Relaxed crystal structures

NaFeO2 (Pna21), relaxed in r2SCANh:
{"group": "Pna2_1", "cell": {"a": 5.668, "b": 7.071, "c": 5.358}, "sites": [["Na", "4a", 0.423, 0.1223, 0.495], ["Fe", "4a", 0.0689, 0.1268, 0.0085], ["O", "4a", 0.0444, 0.0888, 0.3509], ["O", "4a", 0.3862, 0.1619, 0.927]]}

Na2Fe3SbO8 (P4332), relaxed in r2SCAN+U:
{"group": "P4_332", "cell": {"a": 8.767}, "sites": [["Na", "8c", -0.0021, -0.0021, -0.0021], ["Sb", "4b", 0.625, 0.625, 0.625], ["Fe", "12d", 0.125, 0.3798, 0.8702], ["O", "8c", 0.395, 0.395, 0.395], ["O", "24e", 0.1126, 0.1023, 0.3912]]}

Na4Fe3SbO8 (P43212), relaxed in r2SCAN+U:
{"group": "P4_32_12", "cell": {"a": 8.984, "c": 8.796}, "sites": [["Na", "4a", 0.6285, 0.6285, 0], ["Na", "4a", 0.1297, 0.1297, 0], ["Na", "8b", 0.8782, 0.6181, 0.252], ["Sb", "4a", 0.8778, 0.8778, 0], ["Fe", "4a", 0.37, 0.37, 0], ["Fe", "8b", 0.8715, 0.3763, 0.4936], ["O", "8b", 0.1505, 0.3843, 0.0123], ["O", "8b", 0.875, 0.1027, 0.0149], ["O", "8b", 0.1251, 0.114, 0.7275], ["O", "8b", 0.8459, 0.3845, 0.7408]]}

Na2FeO3 (Fdd2), relaxed in r2SCAN+U:
{"group": "Fdd2", "cell": {"a": 6.337, "b": 8.826, "c": 18.177}, "sites": [["Na", "8a", 0, 0, 0.08], ["Na", "8a", 0, 0, 0.9244], ["Na", "8a", 0, 0, 0.248], ["Na", "8a", 0, 0, 0.7571], ["Fe", "8a", 0, 0, 0.587], ["Fe", "8a", 0, 0, 0.4183], ["O", "16b", 0.198, 0.001, 0.5067], ["O", "16b", 0.0146, 0.2163, 0.5942], ["O", "16b", 0.9732, 0.2349, 0.4067]]}

Na4Fe3O8 (P212121), relaxed in r2SCAN+U:
{"group": "P2_12_12_1", "cell": {"a": 8.611, "b": 8.868, "c": 8.996}, "sites": [["Na", "4a", 0.1019, 0.1242, 0.1449], ["Na", "4a", 0.1255, 0.6265, 0.124], ["Na", "4a", 0.1251, 0.8524, 0.8998], ["Na", "4a", 0.1475, 0.6047, 0.625], ["Fe", "4a", 0.1041, 0.3573, 0.8743], ["Fe", "4a", 0.1226, 0.1082, 0.6447], ["Fe", "4a", 0.1471, 0.8802, 0.3881], ["O", "4a", 0.0771, 0.3638, 0.0815], ["O", "4a", 0.0879, 0.5901, 0.8643], ["O", "4a", 0.1167, 0.328, 0.6689], ["O", "4a", 0.1174, 0.8813, 0.634], ["O", "4a", 0.1294, 0.1157, 0.8798], ["O", "4a", 0.1316, 0.0818, 0.4129], ["O", "4a", 0.1655, 0.8846, 0.1613], ["O", "4a", 0.1739, 0.6686, 0.3874]]}

Na5Fe3O8 (P43212), relaxed in r2SCAN+U:
{"group": "P4_32_12", "cell": {"a": 8.691, "c": 9.12}, "sites": [["Na", "4a", 0.6284, 0.6284, 0], ["Na", "4a", 0.1166, 0.1166, 0], ["Na", "4a", 0.8755, 0.8755, 0], ["Na", "8b", 0.8761, 0.6353, 0.2401], ["Fe", "4a", 0.3644, 0.3644, 0], ["Fe", "8b", 0.876, 0.3871, 0.4944], ["O", "8b", 0.1309, 0.3911, 0.9986], ["O", "8b", 0.826, 0.1318, 0.0163], ["O", "8b", 0.1525, 0.0927, 0.7597], ["O", "8b", 0.8802, 0.4098, 0.7233]]}

Na5Fe3O8 (P43212), relaxed in r2SCAN+U:
{"group": "P4_32_12", "cell": {"a": 8.94, "c": 8.677}, "sites": [["Na", "4a", 0.6224, 0.6224, 0], ["Na", "4a", 0.1216, 0.1216, 0], ["Na", "4a", 0.8734, 0.8734, 0], ["Na", "8b", 0.8751, 0.6395, 0.2434], ["Fe", "4a", 0.3768, 0.3768, 0], ["Fe", "8b", 0.8734, 0.3812, 0.4934], ["O", "8b", 0.12, 0.3922, 0.02], ["O", "8b", 0.8305, 0.132, 0.0219], ["O", "8b", 0.1461, 0.0897, 0.7586], ["O", "8b", 0.8832, 0.3819, 0.7025]]}

Na5Fe3O8 (P43212), relaxed in r2SCAN:
{"group": "P4_32_12", "cell": {"a": 8.651, "c": 9.137}, "sites": [["Na", "4a", 0.6288, 0.6288, 0], ["Na", "4a", 0.1182, 0.1182, 0], ["Na", "4a", 0.876, 0.876, 0], ["Na", "8b", 0.8765, 0.635, 0.2409], ["Fe", "4a", 0.3654, 0.3654, 0], ["Fe", "8b", 0.8766, 0.3866, 0.4939], ["O", "8b", 0.1316, 0.3927, 0.9976], ["O", "8b", 0.8242, 0.1325, 0.0165], ["O", "8b", 0.1524, 0.0929, 0.7591], ["O", "8b", 0.8799, 0.4127, 0.7253]]}

Na5Fe3O8 (C2/m), relaxed in r2SCAN+U:
{"group": "C2/m", "cell": {"a": 10.501, "b": 6.147, "c": 5.525, "beta": 107.45}, "sites": [["Na", "2a", 0, 0, 0], ["Na", "4h", 0, 0.2441, 0.5], ["Na", "4i", 0.2501, 0, 0.4893], ["Fe", "2b", 0, 0.5, 0], ["Fe", "4e", 0.25, 0.25, 0], ["O", "4i", 0.3768, 0, 0.2178], ["O", "4i", 0.8484, 0, 0.1963], ["O", "8j", 0.1338, 0.2659, 0.1958]]}

Na5Fe3O8 (P1), relaxed in r2SCAN+U:
{"group": "P1", "cell": {"a": 4.868, "b": 8.352, "c": 4.921, "alpha": 89.79, "beta": 89.93, "gamma": 89.61}, "sites": [["Na", "1a", 0.423, 0.122, 0.495], ["Na", "1a", 0.4468, 0.864, 0.9724], ["Na", "1a", 0.9268, 0.3753, 0.4815], ["Na", "1a", -0.0521, 0.6192, 0.9733], ["Na", "1a", 0.4233, 0.6205, 0.481], ["Fe", "1a", -0.0082, 0.1192, 0.0193], ["Fe", "1a", 0.8724, 0.8756, 0.51], ["Fe", "1a", 0.4812, 0.3647, 0.0314], ["O", "1a", -0.0498, 0.082, 0.3962], ["O", "1a", 0.9458, 0.9101, 0.8829], ["O", "1a", 0.4065, 0.3708, 0.3771], ["O", "1a", 0.4419, 0.5685, 0.9526], ["O", "1a", 0.3701, 0.1582, 0.9584], ["O", "1a", 0.5215, 0.8714, 0.4472], ["O", "1a", 0.8523, 0.3277, 0.9456], ["O", "1a", -0.0519, 0.6715, 0.4692]]}

Na5Fe3O8 (P-1), relaxed in r2SCAN+U:
{"group": "P-1", "cell": {"a": 5.241, "b": 6.245, "c": 5.561, "alpha": 88.49, "beta": 107.74, "gamma": 87.75}, "sites": [["Na", "1a", 0, 0, 0], ["Na", "2i", -0.0085, 0.2457, 0.4918], ["Na", "1f", 0.5, 0, 0.5], ["Na", "1h", 0.5, 0.5, 0.5], ["Fe", "1c", 0, 0.5, 0], ["Fe", "2i", 0.4874, 0.2411, -0.007], ["O", "2i", 0.7497, 0.5391, 0.213], ["O", "2i", 0.7019, 0.024, 0.2088], ["O", "2i", 0.2652, 0.2669, 0.2018], ["O", "2i", 0.2687, 0.7249, 0.1841]]}
